Relaxed structures from a DFT study of these cases:
- a 2-atom Co cluster on bare WC(0001), ending in W
- a single Co adatom on bare WC(0001), ending in W
- a 3-atom Co cluster on bare WC(0001), ending in W
- a 4-atom Co cluster on bare WC(0001), ending in W
- a 5-atom Co cluster on bare WC(0001), ending in W
- a 6-atom Co cluster on bare WC(0001), ending in W

They can include metastable forms and reference structures, such as a clean host or a free molecule. Learned potentials proposed many of the starting structures, and made any amorphous part.

A slab (C36Co5W48, net moment 10.1 μB), relaxed in r2SCAN+rVV10 with the first 36 atoms held:
89
Lattice="10.0706 0 0 -5.0353 8.7213 0 0 0 27" pbc="T T F"
W 0 0 2
W 5.035 0 2
W 2.518 1.454 2
W 7.553 1.454 2
W 0 2.907 2
W 5.035 2.907 2
W -2.518 4.361 2
W 2.518 4.361 2
W 0 5.814 2
W 5.035 5.814 2
W -2.518 7.268 2
W 2.518 7.268 2
C 1.678 0 3.416
C 6.714 0 3.416
C -0.839 1.454 3.416
C 4.196 1.454 3.416
C 1.678 2.907 3.416
C 6.714 2.907 3.416
C -0.839 4.361 3.416
C 4.196 4.361 3.416
C -3.357 5.814 3.416
C 1.678 5.814 3.416
C -0.839 7.268 3.416
C 4.196 7.268 3.416
W 0 0 4.833
W 5.035 0 4.833
W 2.518 1.454 4.833
W 7.553 1.454 4.833
W 0 2.907 4.833
W 5.035 2.907 4.833
W -2.518 4.361 4.833
W 2.518 4.361 4.833
W 0 5.814 4.833
W 5.035 5.814 4.833
W -2.518 7.268 4.833
W 2.518 7.268 4.833
C 1.678 0 6.253
C 6.714 -0.001 6.252
C 4.197 1.456 6.252
C 9.231 1.452 6.253
C 1.678 2.906 6.252
C 6.714 2.907 6.253
C -0.841 4.36 6.252
C 4.198 4.361 6.253
C -3.356 5.816 6.252
C 1.68 5.816 6.251
C -0.84 7.27 6.253
C 4.195 7.268 6.252
W 5.033 0.005 7.67
W 2.516 1.455 7.672
W 7.551 1.45 7.668
W -0.003 2.902 7.669
W 5.039 2.909 7.672
W -2.516 4.36 7.672
W 2.519 4.363 7.666
W 0.001 5.816 7.666
W 5.04 5.815 7.67
W -2.518 7.271 7.672
W 2.518 7.268 7.673
W 5.033 8.718 7.668
C 1.674 0 9.104
C 9.223 1.439 9.091
C 4.192 1.464 9.097
C 1.672 2.892 9.093
C 6.716 2.903 9.103
C -0.85 4.348 9.093
C 4.209 4.362 9.094
C -3.346 5.816 9.097
C 1.683 5.822 9.091
C -0.845 7.279 9.094
C 4.19 7.267 9.103
C 1.681 8.716 9.103
W 5.029 0.029 10.465
W 2.514 1.444 10.48
W 7.546 1.447 10.454
W -0.022 2.869 10.48
W 5.052 2.906 10.478
W 2.537 4.354 10.474
W 7.546 4.353 10.48
W -0.016 5.828 10.475
W 5.063 5.824 10.465
W -2.527 7.282 10.478
W 2.529 7.288 10.489
W 5.032 8.712 10.454
Co 1.666 3.139 12.41
Co -0.632 4.466 12.41
Co 3.915 4.53 12.435
Co -0.552 7.109 12.435
Co 1.528 5.554 12.466

A slab (C36Co5W48, net moment 10.4 μB), relaxed in r2SCAN+rVV10 with the first 36 atoms held:
89
Lattice="10.0706 0 0 -5.0353 8.7213 0 0 0 27" pbc="T T F"
W 0 0 2
W 5.035 0 2
W 2.518 1.454 2
W 7.553 1.454 2
W 0 2.907 2
W 5.035 2.907 2
W -2.518 4.361 2
W 2.518 4.361 2
W 0 5.814 2
W 5.035 5.814 2
W -2.518 7.268 2
W 2.518 7.268 2
C 1.678 0 3.416
C 6.714 0 3.416
C -0.839 1.454 3.416
C 4.196 1.454 3.416
C 1.678 2.907 3.416
C 6.714 2.907 3.416
C -0.839 4.361 3.416
C 4.196 4.361 3.416
C -3.357 5.814 3.416
C 1.678 5.814 3.416
C -0.839 7.268 3.416
C 4.196 7.268 3.416
W 0 0 4.833
W 5.035 0 4.833
W 2.518 1.454 4.833
W 7.553 1.454 4.833
W 0 2.907 4.833
W 5.035 2.907 4.833
W -2.518 4.361 4.833
W 2.518 4.361 4.833
W 0 5.814 4.833
W 5.035 5.814 4.833
W -2.518 7.268 4.833
W 2.518 7.268 4.833
C 1.681 0.001 6.253
C -0.838 1.456 6.254
C 4.197 1.454 6.254
C 1.679 2.907 6.255
C 6.713 2.91 6.253
C -0.84 4.361 6.255
C 4.196 4.361 6.253
C -3.357 5.815 6.254
C 1.678 5.814 6.252
C -0.839 7.268 6.253
C 4.196 7.265 6.252
C 1.676 8.72 6.252
W 0.002 0.001 7.664
W 2.523 1.454 7.673
W 7.552 1.456 7.664
W 0.001 2.908 7.675
W 5.034 2.911 7.669
W -2.52 4.366 7.673
W 2.516 4.358 7.669
W -0.002 5.811 7.669
W 5.035 5.814 7.672
W -2.514 7.269 7.669
W 2.514 7.262 7.67
W 0 8.72 7.672
C 1.695 0 9.092
C -0.836 1.46 9.101
C 4.203 1.457 9.103
C 1.687 2.904 9.107
C 6.705 2.922 9.092
C -0.847 4.367 9.107
C 4.19 4.356 9.105
C -3.357 5.822 9.103
C 1.67 5.8 9.091
C 4.188 7.249 9.092
C -0.841 7.26 9.105
C 1.666 8.705 9.092
W 5.024 0 10.482
W 2.527 1.468 10.482
W 7.515 1.488 10.454
W 0.012 2.928 10.495
W 5.021 2.913 10.46
W -2.51 4.376 10.482
W 2.524 4.362 10.458
W -0.002 5.82 10.458
W 5.041 5.805 10.483
W 2.5 7.237 10.485
W -2.505 7.259 10.46
W -4.987 8.706 10.454
Co 7.056 0.135 12.407
Co 4.144 7.63 12.407
Co 0.402 1.191 12.481
Co 8.387 2.395 12.481
Co 8.742 0.601 14.007

A slab (C36Co5W48, net moment 8.5 μB), relaxed in r2SCAN+rVV10 with the first 36 atoms held:
89
Lattice="10.0706 0 0 -5.0353 8.7213 0 0 0 27" pbc="T T F"
W 0 0 2
W 5.035 0 2
W 2.518 1.454 2
W 7.553 1.454 2
W 0 2.907 2
W 5.035 2.907 2
W -2.518 4.361 2
W 2.518 4.361 2
W 0 5.814 2
W 5.035 5.814 2
W -2.518 7.268 2
W 2.518 7.268 2
C 1.678 0 3.416
C 6.714 0 3.416
C -0.839 1.454 3.416
C 4.196 1.454 3.416
C 1.678 2.907 3.416
C 6.714 2.907 3.416
C -0.839 4.361 3.416
C 4.196 4.361 3.416
C -3.357 5.814 3.416
C 1.678 5.814 3.416
C -0.839 7.268 3.416
C 4.196 7.268 3.416
W 0 0 4.833
W 5.035 0 4.833
W 2.518 1.454 4.833
W 7.553 1.454 4.833
W 0 2.907 4.833
W 5.035 2.907 4.833
W -2.518 4.361 4.833
W 2.518 4.361 4.833
W 0 5.814 4.833
W 5.035 5.814 4.833
W -2.518 7.268 4.833
W 2.518 7.268 4.833
C 1.678 2.906 6.25
C 1.68 0 6.252
C 6.714 0.001 6.254
C -0.84 1.455 6.252
C 4.197 1.453 6.252
C 6.714 2.908 6.252
C -0.841 4.361 6.252
C 4.196 4.36 6.25
C -3.356 5.815 6.254
C 1.678 5.814 6.25
C -0.839 7.269 6.252
C 4.196 7.268 6.252
W 0 0 7.666
W 5.041 0 7.672
W 2.522 1.452 7.666
W 7.551 1.458 7.671
W -0.003 2.91 7.666
W 5.034 2.906 7.666
W -2.521 4.365 7.672
W 2.513 4.354 7.66
W 0 5.813 7.666
W 5.033 5.813 7.668
W -2.513 7.269 7.671
W 2.518 7.266 7.667
C 1.694 0.005 9.089
C 6.714 0 9.111
C -0.843 1.47 9.089
C 4.205 1.455 9.102
C 1.676 2.903 9.09
C 6.704 2.919 9.091
C 4.187 4.345 9.085
C -0.843 4.369 9.102
C -3.357 5.815 9.112
C 1.669 5.798 9.085
C -0.824 7.266 9.091
C 4.191 7.258 9.087
W 2.504 4.338 10.442
W 0.021 0.036 10.485
W 2.538 1.465 10.467
W 7.547 1.501 10.488
W 0 2.93 10.467
W 5.033 2.903 10.457
W 7.546 4.37 10.478
W -0.002 5.81 10.457
W 4.994 5.775 10.482
W 2.504 7.212 10.482
W -2.473 7.286 10.488
W 0.012 8.72 10.478
Co 9.263 1.213 12.426
Co 6.477 6.076 12.363
Co 4.295 7.441 12.397
Co -3.58 8.631 12.426
Co 2.02 8.647 12.363

A slab (C36Co5W48, net moment 9.8 μB), relaxed in r2SCAN+rVV10 with the first 36 atoms held:
89
Lattice="10.0706 0 0 -5.0353 8.7213 0 0 0 27" pbc="T T F"
W 0 0 2
W 5.035 0 2
W 2.518 1.454 2
W 7.553 1.454 2
W 0 2.907 2
W 5.035 2.907 2
W -2.518 4.361 2
W 2.518 4.361 2
W 0 5.814 2
W 5.035 5.814 2
W -2.518 7.268 2
W 2.518 7.268 2
C 1.678 0 3.416
C 6.714 0 3.416
C -0.839 1.454 3.416
C 4.196 1.454 3.416
C 1.678 2.907 3.416
C 6.714 2.907 3.416
C -0.839 4.361 3.416
C 4.196 4.361 3.416
C -3.357 5.814 3.416
C 1.678 5.814 3.416
C -0.839 7.268 3.416
C 4.196 7.268 3.416
W 0 0 4.833
W 5.035 0 4.833
W 2.518 1.454 4.833
W 7.553 1.454 4.833
W 0 2.907 4.833
W 5.035 2.907 4.833
W -2.518 4.361 4.833
W 2.518 4.361 4.833
W 0 5.814 4.833
W 5.035 5.814 4.833
W -2.518 7.268 4.833
W 2.518 7.268 4.833
C 1.679 -0.001 6.253
C 6.713 0.001 6.251
C -0.839 1.454 6.251
C 4.196 1.454 6.253
C 1.679 2.907 6.253
C 6.712 2.906 6.252
C -0.836 4.36 6.252
C 4.194 4.361 6.254
C -3.357 5.816 6.253
C 1.68 5.814 6.252
C -0.841 7.267 6.252
C 4.196 7.269 6.252
W -0.001 0.004 7.666
W 2.517 1.451 7.668
W 7.552 1.453 7.668
W 0.005 2.906 7.67
W 5.033 2.904 7.671
W -2.518 4.361 7.663
W 2.52 4.36 7.672
W 0.005 5.815 7.668
W 5.034 5.818 7.67
W -2.519 7.268 7.674
W 2.517 7.272 7.664
W -0.003 8.719 7.666
C 1.677 -0.001 9.108
C 4.19 1.44 9.094
C -0.835 1.456 9.1
C 1.68 2.9 9.105
C 6.706 2.891 9.092
C -0.82 4.36 9.086
C 4.187 4.359 9.107
C -3.363 5.826 9.102
C 1.687 5.822 9.096
C -0.839 7.268 9.101
C 4.187 7.289 9.084
C 1.671 8.719 9.099
W 0.002 0.018 10.455
W 7.557 1.433 10.471
W 2.518 1.451 10.459
W 0.017 2.904 10.476
W 5.012 2.874 10.488
W -2.485 4.346 10.457
W 2.51 4.366 10.478
W 0.021 5.816 10.467
W 4.993 5.857 10.478
W -2.51 7.284 10.492
W 2.513 7.275 10.453
W 0.001 8.707 10.453
Co 6.743 3.128 12.42
Co 4.451 4.422 12.399
Co 6.617 5.553 12.416
Co -1.168 4.534 12.45
Co 5.949 4.312 14.246

A slab (C36Co5W48, net moment 9 μB), relaxed in r2SCAN+rVV10 with the first 36 atoms held:
89
Lattice="10.0706 0 0 -5.0353 8.7213 0 0 0 27" pbc="T T F"
W 0 0 2
W 5.035 0 2
W 2.518 1.454 2
W 7.553 1.454 2
W 0 2.907 2
W 5.035 2.907 2
W -2.518 4.361 2
W 2.518 4.361 2
W 0 5.814 2
W 5.035 5.814 2
W -2.518 7.268 2
W 2.518 7.268 2
C 1.678 0 3.416
C 6.714 0 3.416
C -0.839 1.454 3.416
C 4.196 1.454 3.416
C 1.678 2.907 3.416
C 6.714 2.907 3.416
C -0.839 4.361 3.416
C 4.196 4.361 3.416
C -3.357 5.814 3.416
C 1.678 5.814 3.416
C -0.839 7.268 3.416
C 4.196 7.268 3.416
W 0 0 4.833
W 5.035 0 4.833
W 2.518 1.454 4.833
W 7.553 1.454 4.833
W 0 2.907 4.833
W 5.035 2.907 4.833
W -2.518 4.361 4.833
W 2.518 4.361 4.833
W 0 5.814 4.833
W 5.035 5.814 4.833
W -2.518 7.268 4.833
W 2.518 7.268 4.833
C 1.679 0 6.252
C 6.713 0.002 6.252
C -0.838 1.456 6.255
C 4.195 1.453 6.252
C 1.677 2.908 6.256
C 6.713 2.908 6.252
C -0.838 4.36 6.255
C 4.193 4.361 6.252
C -3.357 5.814 6.251
C 1.677 5.811 6.255
C -0.838 7.266 6.252
C 4.198 7.268 6.253
W 0.005 0.001 7.669
W 5.034 0.002 7.666
W 2.519 1.454 7.667
W 7.55 1.457 7.669
W 0 2.906 7.677
W 5.032 2.911 7.664
W -2.518 4.362 7.665
W 2.513 4.358 7.675
W 0 5.809 7.673
W 5.037 5.814 7.666
W -2.513 7.268 7.663
W 2.517 7.268 7.663
C 1.694 0 9.088
C 6.7 0.016 9.087
C -0.833 1.462 9.114
C 4.196 1.457 9.099
C 1.678 2.903 9.111
C 6.702 2.924 9.084
C -0.843 4.356 9.108
C 4.192 4.356 9.098
C -3.351 5.815 9.096
C 1.671 5.799 9.105
C -0.842 7.264 9.094
C 4.216 7.266 9.084
W -2.508 7.258 10.448
W 5.011 0.001 10.473
W 2.522 1.454 10.454
W 7.529 1.5 10.478
W 0 2.907 10.491
W 5.023 2.909 10.451
W 2.524 4.338 10.494
W -2.52 4.364 10.452
W -0.028 5.807 10.487
W 5.049 5.8 10.468
W 2.517 7.262 10.452
W -4.986 8.719 10.485
Co 1.776 6.093 12.445
Co 4.035 7.292 12.354
Co 1.818 8.63 12.366
Co 8.951 1.037 12.465
Co 2.942 7.935 14.219

A slab (C36Co5W48, net moment 7.4 μB), relaxed in RPBE with the first 36 atoms held:
89
Lattice="10.0706 0 0 -5.0353 8.7213 0 0 0 27" pbc="T T F"
W 0 0 2
W 5.035 0 2
W 2.518 1.454 2
W 7.553 1.454 2
W 0 2.907 2
W 5.035 2.907 2
W -2.518 4.361 2
W 2.518 4.361 2
W 0 5.814 2
W 5.035 5.814 2
W -2.518 7.268 2
W 2.518 7.268 2
C 1.678 0 3.416
C 6.714 0 3.416
C -0.839 1.454 3.416
C 4.196 1.454 3.416
C 1.678 2.907 3.416
C 6.714 2.907 3.416
C -0.839 4.361 3.416
C 4.196 4.361 3.416
C -3.357 5.814 3.416
C 1.678 5.814 3.416
C -0.839 7.268 3.416
C 4.196 7.268 3.416
W 0 0 4.833
W 5.035 0 4.833
W 2.518 1.454 4.833
W 7.553 1.454 4.833
W 0 2.907 4.833
W 5.035 2.907 4.833
W -2.518 4.361 4.833
W 2.518 4.361 4.833
W 0 5.814 4.833
W 5.035 5.814 4.833
W -2.518 7.268 4.833
W 2.518 7.268 4.833
C 1.681 0 6.268
C 6.713 0.001 6.271
C -0.841 1.456 6.268
C 4.197 1.453 6.269
C 1.678 2.906 6.268
C 6.714 2.909 6.269
C -0.84 4.361 6.269
C 4.196 4.36 6.267
C -3.357 5.814 6.271
C 1.678 5.814 6.267
C -0.838 7.269 6.269
C 4.195 7.266 6.267
W 0 0 7.699
W 2.522 1.453 7.702
W 7.551 1.46 7.707
W -0.003 2.911 7.702
W 5.034 2.907 7.702
W 2.514 4.355 7.697
W 7.55 4.363 7.708
W 0.001 5.813 7.702
W 5.033 5.812 7.704
W -2.511 7.269 7.707
W 2.517 7.265 7.704
W 0.003 8.72 7.708
C 1.692 0.004 9.136
C -0.843 1.468 9.136
C 1.677 2.905 9.143
C 6.704 2.916 9.145
C 4.189 4.347 9.138
C 1.67 5.801 9.138
C -0.827 7.263 9.145
C 4.192 7.261 9.129
C 6.712 0.001 9.159
C 4.203 1.455 9.153
C -0.841 4.368 9.153
C -3.356 5.814 9.159
W 0.013 0.023 10.539
W 5.046 0.002 10.547
W 2.534 1.461 10.538
W -0.002 2.925 10.538
W 5.027 2.906 10.524
W 2.506 4.341 10.511
W -2.521 4.371 10.547
W 0.002 5.807 10.524
W 7.549 1.486 10.563
W 5.006 5.787 10.554
W 2.509 7.229 10.554
W -2.488 7.281 10.563
Co 9.244 1.204 12.51
Co 6.502 6.098 12.453
Co 4.297 7.444 12.473
Co -3.579 8.608 12.509
Co 2.03 8.681 12.453

A slab (C36Co5W48, net moment 8.1 μB), relaxed in RPBE with the first 36 atoms held:
89
Lattice="10.0706 0 0 -5.0353 8.7213 0 0 0 27" pbc="T T F"
W 0 0 2
W 5.035 0 2
W 2.518 1.454 2
W 7.553 1.454 2
W 0 2.907 2
W 5.035 2.907 2
W -2.518 4.361 2
W 2.518 4.361 2
W 0 5.814 2
W 5.035 5.814 2
W -2.518 7.268 2
W 2.518 7.268 2
C 1.678 0 3.416
C 6.714 0 3.416
C -0.839 1.454 3.416
C 4.196 1.454 3.416
C 1.678 2.907 3.416
C 6.714 2.907 3.416
C -0.839 4.361 3.416
C 4.196 4.361 3.416
C -3.357 5.814 3.416
C 1.678 5.814 3.416
C -0.839 7.268 3.416
C 4.196 7.268 3.416
W 0 0 4.833
W 5.035 0 4.833
W 2.518 1.454 4.833
W 7.553 1.454 4.833
W 0 2.907 4.833
W 5.035 2.907 4.833
W -2.518 4.361 4.833
W 2.518 4.361 4.833
W 0 5.814 4.833
W 5.035 5.814 4.833
W -2.518 7.268 4.833
W 2.518 7.268 4.833
C 1.679 0.001 6.269
C 6.714 0 6.269
C -0.838 1.455 6.269
C 4.195 1.453 6.269
C 1.679 2.909 6.272
C 6.712 2.905 6.269
C -0.836 4.361 6.271
C 4.193 4.361 6.272
C -3.358 5.816 6.269
C 1.679 5.813 6.272
C -0.838 7.266 6.269
C 4.196 7.269 6.269
W -0.003 0.004 7.699
W 2.516 1.453 7.702
W 7.553 1.452 7.701
W 0.005 2.909 7.708
W 5.032 2.904 7.705
W -2.518 4.361 7.698
W 2.519 4.361 7.712
W 0.005 5.812 7.707
W 5.033 5.818 7.705
W -2.517 7.269 7.702
W 2.517 7.269 7.701
W -0.003 8.718 7.699
C 1.676 0.002 9.149
C 4.189 1.441 9.138
C -0.835 1.457 9.147
C 6.707 2.89 9.135
C -0.827 4.361 9.149
C -3.363 5.829 9.138
C -0.835 7.265 9.147
C 4.189 7.281 9.138
C 1.675 8.718 9.146
C 1.68 2.906 9.159
C 4.189 4.361 9.165
C 1.683 5.817 9.155
W 0.003 0.015 10.515
W 7.561 1.433 10.54
W 2.512 1.452 10.52
W -2.515 4.356 10.522
W -2.507 7.29 10.544
W 2.515 7.27 10.518
W 0.004 8.708 10.514
W 0.01 2.899 10.557
W 5.019 2.867 10.556
W 2.522 4.363 10.559
W 0.014 5.824 10.558
W 5.019 5.855 10.555
Co 6.742 3.062 12.459
Co -1.084 4.437 12.488
Co 4.561 4.359 12.498
Co 6.755 5.649 12.474
Co 6.222 4.356 14.281

A slab (C36Co6W48, net moment 9.3 μB), relaxed in r2SCAN+rVV10 with the first 36 atoms held:
90
Lattice="10.0706 0 0 -5.0353 8.7213 0 0 0 27" pbc="T T F"
W 0 0 2
W 5.035 0 2
W 2.518 1.454 2
W 7.553 1.454 2
W 0 2.907 2
W 5.035 2.907 2
W -2.518 4.361 2
W 2.518 4.361 2
W 0 5.814 2
W 5.035 5.814 2
W -2.518 7.268 2
W 2.518 7.268 2
C 1.678 0 3.416
C 6.714 0 3.416
C -0.839 1.454 3.416
C 4.196 1.454 3.416
C 1.678 2.907 3.416
C 6.714 2.907 3.416
C -0.839 4.361 3.416
C 4.196 4.361 3.416
C -3.357 5.814 3.416
C 1.678 5.814 3.416
C -0.839 7.268 3.416
C 4.196 7.268 3.416
W 0 0 4.833
W 5.035 0 4.833
W 2.518 1.454 4.833
W 7.553 1.454 4.833
W 0 2.907 4.833
W 5.035 2.907 4.833
W -2.518 4.361 4.833
W 2.518 4.361 4.833
W 0 5.814 4.833
W 5.035 5.814 4.833
W -2.518 7.268 4.833
W 2.518 7.268 4.833
C -0.838 1.454 6.249
C 6.713 2.909 6.249
C 1.678 8.72 6.249
C 1.68 0.001 6.251
C 4.197 1.454 6.253
C 1.68 2.906 6.251
C -0.84 4.36 6.252
C 4.196 4.362 6.251
C 1.677 5.813 6.251
C 6.712 5.815 6.251
C -0.839 7.266 6.25
C 4.196 7.269 6.253
W 0.005 0.002 7.667
W 2.525 1.454 7.67
W 7.553 1.454 7.663
W 0.005 2.906 7.667
W 5.034 2.912 7.667
W 2.518 4.361 7.668
W 7.549 4.364 7.667
W -0.004 5.808 7.67
W 5.032 5.821 7.67
W -2.518 7.268 7.668
W 2.514 7.264 7.667
W -0.001 8.716 7.667
C -0.828 1.454 9.078
C 4.197 1.454 9.107
C 1.696 2.91 9.093
C 6.708 2.917 9.078
C -0.839 4.361 9.106
C 4.185 4.375 9.093
C -3.364 5.831 9.093
C 1.671 5.798 9.094
C -0.85 7.253 9.094
C 4.196 7.269 9.106
C -3.339 8.72 9.094
C 1.673 8.712 9.079
W 0.038 0.017 10.479
W 2.538 1.454 10.472
W 7.552 1.453 10.482
W 0.038 2.89 10.479
W 5.031 2.949 10.479
W 2.518 4.361 10.462
W 7.519 4.386 10.479
W -0.01 5.796 10.472
W 5.026 5.832 10.472
W 2.484 7.243 10.479
W -2.517 7.268 10.462
W -0.004 8.679 10.479
Co 6.816 0.173 12.402
Co 4.624 1.457 12.402
Co 9.032 1.452 12.402
Co 6.815 2.734 12.402
Co -1.05 3.995 12.401
Co 3.992 7.631 12.401

A slab (C36Co6W48, net moment 9.2 μB), relaxed in r2SCAN+rVV10 with the first 36 atoms held:
90
Lattice="10.0706 0 0 -5.0353 8.7213 0 0 0 27" pbc="T T F"
W 0 0 2
W 5.035 0 2
W 2.518 1.454 2
W 7.553 1.454 2
W 0 2.907 2
W 5.035 2.907 2
W -2.518 4.361 2
W 2.518 4.361 2
W 0 5.814 2
W 5.035 5.814 2
W -2.518 7.268 2
W 2.518 7.268 2
C 1.678 0 3.416
C 6.714 0 3.416
C -0.839 1.454 3.416
C 4.196 1.454 3.416
C 1.678 2.907 3.416
C 6.714 2.907 3.416
C -0.839 4.361 3.416
C 4.196 4.361 3.416
C -3.357 5.814 3.416
C 1.678 5.814 3.416
C -0.839 7.268 3.416
C 4.196 7.268 3.416
W 0 0 4.833
W 5.035 0 4.833
W 2.518 1.454 4.833
W 7.553 1.454 4.833
W 0 2.907 4.833
W 5.035 2.907 4.833
W -2.518 4.361 4.833
W 2.518 4.361 4.833
W 0 5.814 4.833
W 5.035 5.814 4.833
W -2.518 7.268 4.833
W 2.518 7.268 4.833
C 6.713 2.909 6.25
C 4.195 4.361 6.249
C -3.357 5.816 6.249
C 4.195 7.27 6.25
C 1.68 0.001 6.251
C -0.837 1.454 6.252
C 4.196 1.453 6.254
C 1.679 2.906 6.252
C -0.839 4.36 6.253
C 1.677 5.814 6.251
C -0.839 7.266 6.252
C 1.677 8.72 6.251
W 0.004 0.002 7.668
W 2.523 1.453 7.673
W 7.553 1.454 7.664
W 0.005 2.905 7.672
W 5.035 2.911 7.667
W 2.517 4.362 7.666
W 7.55 4.363 7.667
W -0.003 5.809 7.673
W 5.031 5.822 7.66
W -2.519 7.269 7.666
W 2.514 7.265 7.668
W -0.001 8.716 7.672
C 1.687 0.001 9.104
C -0.825 1.447 9.089
C 4.194 1.453 9.11
C 1.696 2.906 9.093
C 6.707 2.919 9.08
C -0.838 4.363 9.11
C 4.187 4.38 9.083
C 1.673 5.808 9.104
C 6.702 5.832 9.083
C -0.847 7.252 9.093
C 4.194 7.271 9.09
C 1.677 8.706 9.089
W 5.023 5.836 10.444
W 2.531 1.45 10.482
W 7.567 1.43 10.47
W 0.043 2.897 10.486
W 5.017 2.957 10.478
W 2.517 4.364 10.454
W 7.52 4.401 10.478
W -0.003 5.801 10.481
W 2.521 7.248 10.474
W -2.52 7.27 10.454
W -5.02 8.708 10.475
W -0.012 8.678 10.486
Co 6.766 0.21 12.411
Co 4.693 1.498 12.414
Co 9.023 1.515 12.412
Co 6.795 2.769 12.373
Co -1.123 3.955 12.413
Co 7.469 1.596 14.202

A slab (C36Co6W48, net moment 8.2 μB), relaxed in RPBE with the first 36 atoms held:
90
Lattice="10.0706 0 0 -5.0353 8.7213 0 0 0 27" pbc="T T F"
W 0 0 2
W 5.035 0 2
W 2.518 1.454 2
W 7.553 1.454 2
W 0 2.907 2
W 5.035 2.907 2
W -2.518 4.361 2
W 2.518 4.361 2
W 0 5.814 2
W 5.035 5.814 2
W -2.518 7.268 2
W 2.518 7.268 2
C 1.678 0 3.416
C 6.714 0 3.416
C -0.839 1.454 3.416
C 4.196 1.454 3.416
C 1.678 2.907 3.416
C 6.714 2.907 3.416
C -0.839 4.361 3.416
C 4.196 4.361 3.416
C -3.357 5.814 3.416
C 1.678 5.814 3.416
C -0.839 7.268 3.416
C 4.196 7.268 3.416
W 0 0 4.833
W 5.035 0 4.833
W 2.518 1.454 4.833
W 7.553 1.454 4.833
W 0 2.907 4.833
W 5.035 2.907 4.833
W -2.518 4.361 4.833
W 2.518 4.361 4.833
W 0 5.814 4.833
W 5.035 5.814 4.833
W -2.518 7.268 4.833
W 2.518 7.268 4.833
C 1.68 0.001 6.268
C -0.837 1.454 6.266
C 4.195 1.454 6.27
C 1.68 2.906 6.268
C 6.713 2.909 6.266
C -0.839 4.361 6.27
C 4.196 4.363 6.268
C 1.677 5.814 6.268
C 6.712 5.815 6.268
C -0.839 7.266 6.268
C 4.196 7.267 6.27
C 1.677 8.72 6.266
W 0.005 0.001 7.703
W 2.524 1.454 7.706
W 7.553 1.454 7.699
W 0.005 2.906 7.703
W 5.034 2.912 7.703
W 2.518 4.361 7.703
W 7.55 4.364 7.703
W -0.003 5.808 7.706
W 5.032 5.82 7.706
W -2.518 7.268 7.703
W 2.514 7.264 7.703
W -0.001 8.717 7.703
C -0.825 1.454 9.128
C 1.692 2.909 9.142
C 6.707 2.919 9.128
C 4.188 4.372 9.142
C -3.363 5.827 9.142
C 1.673 5.801 9.142
C -0.848 7.256 9.142
C -3.343 8.72 9.142
C 1.672 8.709 9.128
C 4.2 1.454 9.157
C -0.841 4.357 9.157
C 4.194 7.271 9.157
W 2.538 1.454 10.541
W 7.553 1.454 10.53
W 2.518 4.361 10.522
W -0.011 5.796 10.54
W 5.025 5.832 10.54
W -2.518 7.268 10.522
W 0.034 0.013 10.557
W 0.034 2.894 10.557
W 5.029 2.943 10.557
W 7.524 4.384 10.557
W 2.489 7.245 10.557
W -0.006 8.685 10.557
Co 6.83 0.203 12.491
Co 4.589 1.454 12.453
Co 8.998 1.454 12.491
Co 6.83 2.705 12.49
Co -1.036 4.02 12.454
Co 3.999 7.609 12.454

A slab (C36Co6W48, net moment 8.8 μB), relaxed in RPBE with the first 36 atoms held:
90
Lattice="10.0706 0 0 -5.0353 8.7213 0 0 0 27" pbc="T T F"
W 0 0 2
W 5.035 0 2
W 2.518 1.454 2
W 7.553 1.454 2
W 0 2.907 2
W 5.035 2.907 2
W -2.518 4.361 2
W 2.518 4.361 2
W 0 5.814 2
W 5.035 5.814 2
W -2.518 7.268 2
W 2.518 7.268 2
C 1.678 0 3.416
C 6.714 0 3.416
C -0.839 1.454 3.416
C 4.196 1.454 3.416
C 1.678 2.907 3.416
C 6.714 2.907 3.416
C -0.839 4.361 3.416
C 4.196 4.361 3.416
C -3.357 5.814 3.416
C 1.678 5.814 3.416
C -0.839 7.268 3.416
C 4.196 7.268 3.416
W 0 0 4.833
W 5.035 0 4.833
W 2.518 1.454 4.833
W 7.553 1.454 4.833
W 0 2.907 4.833
W 5.035 2.907 4.833
W -2.518 4.361 4.833
W 2.518 4.361 4.833
W 0 5.814 4.833
W 5.035 5.814 4.833
W -2.518 7.268 4.833
W 2.518 7.268 4.833
C 1.679 0.002 6.269
C -0.838 1.454 6.27
C 4.196 1.453 6.271
C 1.68 2.906 6.269
C 6.713 2.908 6.267
C -0.838 4.361 6.271
C 4.195 4.361 6.267
C -3.357 5.815 6.267
C 1.677 5.814 6.269
C -0.838 7.266 6.269
C 4.195 7.27 6.267
C 1.678 8.72 6.269
W 0.004 0.002 7.703
W 2.523 1.454 7.708
W 7.553 1.454 7.704
W 0.006 2.904 7.706
W 5.035 2.91 7.702
W 2.517 4.362 7.701
W 7.551 4.362 7.702
W -0.003 5.809 7.708
W 5.031 5.822 7.694
W -2.519 7.269 7.701
W 2.514 7.266 7.703
W 0 8.715 7.706
C -0.824 1.448 9.143
C 1.693 2.907 9.142
C 6.706 2.92 9.133
C 4.188 4.376 9.133
C 6.704 5.829 9.133
C -0.847 7.255 9.142
C 4.193 7.273 9.14
C 1.676 8.705 9.143
C 1.684 0.001 9.152
C 4.197 1.452 9.16
C -0.839 4.359 9.159
C 1.675 5.81 9.152
W 2.528 1.448 10.547
W 7.561 1.44 10.546
W 5.017 2.95 10.55
W 2.52 4.367 10.517
W 7.525 4.398 10.55
W 0 5.802 10.547
W 5.024 5.834 10.504
W 2.521 7.247 10.546
W -2.524 7.269 10.517
W -5.019 8.709 10.546
W 0.042 2.897 10.56
W -0.012 8.68 10.56
Co 6.745 0.207 12.505
Co 4.623 1.474 12.485
Co 9.036 1.53 12.505
Co 6.796 2.765 12.502
Co -1.069 4.002 12.484
Co 7.499 1.545 14.271
